Relaxed crystal structures

ZrNi3 (P63/mmc), relaxed in r2SCAN:
{"group": "P6_3/mmc", "cell": {"a": 5.267, "c": 8.531}, "sites": [["Zr", "2a", 0, 0, 0], ["Zr", "2c", "1/3", "2/3", 0.25], ["Ni", "6g", 0.5, 0, 0], ["Ni", "6h", 0.8211, 0.6422, 0.25]]}

ScVNi6 (P63/mmc), relaxed in r2SCAN:
{"group": "P6_3/mmc", "cell": {"a": 5.074, "c": 8.249}, "sites": [["V", "2a", 0, 0, 0], ["Sc", "2c", "1/3", "2/3", 0.25], ["Ni", "6g", 0.5, 0, 0], ["Ni", "6h", 0.8307, 0.6614, 0.25]]}

Ti2Pd3Pt3 (P63/mmc), relaxed in r2SCAN:
{"group": "P6_3/mmc", "cell": {"a": 5.524, "c": 9.021}, "sites": [["Ti", "2a", 0, 0, 0], ["Ti", "2c", "1/3", "2/3", 0.25], ["Pt", "6g", 0.5, 0, 0], ["Pd", "6h", 0.8335, 0.667, 0.25]]}

Ti2Ni3Pt3 (P63/mmc), relaxed in r2SCAN:
{"group": "P6_3/mmc", "cell": {"a": 5.385, "c": 8.563}, "sites": [["Ti", "2a", 0, 0, 0], ["Ti", "2c", "1/3", "2/3", 0.25], ["Pt", "6g", 0.5, 0, 0], ["Ni", "6h", 0.8328, 0.6656, 0.25]]}

ScVNi3Pt3 (P63/mmc), relaxed in r2SCAN:
{"group": "P6_3/mmc", "cell": {"a": 5.398, "c": 8.625}, "sites": [["V", "2a", 0, 0, 0], ["Sc", "2c", "1/3", "2/3", 0.25], ["Pt", "6g", 0.5, 0, 0], ["Ni", "6h", 0.838, 0.676, 0.25]]}

ScNbNi3Pt3 (P63/mmc), relaxed in r2SCAN:
{"group": "P6_3/mmc", "cell": {"a": 5.484, "c": 8.666}, "sites": [["Nb", "2a", 0, 0, 0], ["Sc", "2c", "1/3", "2/3", 0.25], ["Pt", "6g", 0.5, 0, 0], ["Ni", "6h", 0.8331, 0.6662, 0.25]]}

ZrTiNi3Pt3 (P63/mmc), relaxed in r2SCAN:
{"group": "P6_3/mmc", "cell": {"a": 5.444, "c": 8.81}, "sites": [["Ti", "2a", 0, 0, 0], ["Zr", "2c", "1/3", "2/3", 0.25], ["Pt", "6g", 0.5, 0, 0], ["Ni", "6h", 0.8319, 0.6638, 0.25]]}

Ti2Pd3Pt3 (P63/mmc), relaxed in PBEsol:
{"group": "P6_3/mmc", "cell": {"a": 5.492, "c": 8.963}, "sites": [["Ti", "2a", 0, 0, 0], ["Ti", "2c", "1/3", "2/3", 0.25], ["Pt", "6g", 0.5, 0, 0], ["Pd", "6h", 0.8333, 0.6666, 0.25]]}

Ti2Pd3Pt3 (R-3m), relaxed in r2SCAN:
{"group": "R-3m", "cell": {"a": 5.52, "c": 13.548}, "sites": [["Ti", "3a", 0, 0, 0], ["Ti", "3b", 0, 0, 0.5], ["Pt", "9e", 0.5, 0, 0], ["Pd", "9d", 0.5, 0, 0.5]]}
